Relaxed structures from a DFT study of a free-standing (110) film of 12 cation layers cut from polar orthorhombic (Pca21) Hf0.5Zr0.5O2; polar axis c, Hf and Zr in alternate planes, bare

They can include metastable forms, forms that only their symmetry keeps from distorting, and reference structures, such as a clean host or a free molecule. Many lattices were held, and may come from another functional. Learned potentials proposed many of the starting structures, and made any amorphous part.

A film (12 Hf, 48 O and 12 Zr atoms), relaxed in r2SCAN+rVV10:
72
Lattice="5.0607 0 0 0 7.2744 0 0 0 34.3" pbc="T T F"
O 2.877 0.885 7.011
O 0.038 5.285 6.991
O 2.48 5.377 7.166
Zr 1.227 3.68 7.405
O 0.405 1.746 7.521
Hf 1.311 7.024 7.476
O 3.039 3.29 8.3
Zr 3.746 1.433 8.749
Hf 3.776 5.238 8.736
O 5.027 6.917 9.089
O 0.495 4.072 9.188
O 2.48 6.975 9.193
O 5.043 1.804 10.58
O 3.065 4.653 10.596
O 2.506 1.899 10.697
Zr 1.215 0.088 10.887
Hf 1.263 3.549 11.032
O 0.56 5.513 11.48
O 3.086 7.049 11.915
Hf 3.774 1.719 12.394
Zr 3.772 5.237 12.529
O 5.045 3.377 12.713
O 0.53 0.65 12.797
O 2.516 3.504 12.799
O 3.073 1.164 14.235
O 5.045 5.575 14.23
O 2.513 5.693 14.339
Zr 1.24 3.849 14.495
Hf 1.255 0.086 14.618
O 0.576 2.032 15.135
O 3.102 3.559 15.538
Hf 3.78 5.506 16.049
Zr 3.774 1.745 16.177
O 5.046 7.169 16.326
O 2.517 0.019 16.43
O 0.543 4.434 16.425
O 5.047 2.083 17.868
O 3.073 4.942 17.873
O 2.516 2.207 17.971
Zr 1.243 0.356 18.121
Hf 1.25 3.869 18.249
O 0.571 5.817 18.758
O 3.107 0.07 19.161
Hf 3.784 2.015 19.679
Zr 3.77 5.527 19.803
O 5.043 3.683 19.957
O 0.542 0.937 20.062
O 2.515 3.801 20.068
O 3.059 1.452 21.5
O 5.045 5.873 21.5
O 2.514 5.999 21.584
Zr 1.241 4.139 21.768
Hf 1.243 0.383 21.903
O 0.554 2.328 22.38
O 3.09 3.863 22.816
Hf 3.792 5.828 23.265
Zr 3.745 2.014 23.411
O 5.035 0.203 23.6
O 2.512 0.299 23.718
O 0.534 4.725 23.701
O 5.009 2.404 25.105
O 3.024 5.305 25.109
O 2.496 2.46 25.209
Zr 1.214 0.67 25.549
Hf 1.245 4.14 25.56
O 0.507 6.087 25.996
O 2.937 0.357 26.773
Hf 3.839 2.354 26.822
Zr 3.756 5.696 26.892
O 5.01 4.001 27.13
O 0.348 1.22 27.287
O 2.568 4.092 27.309
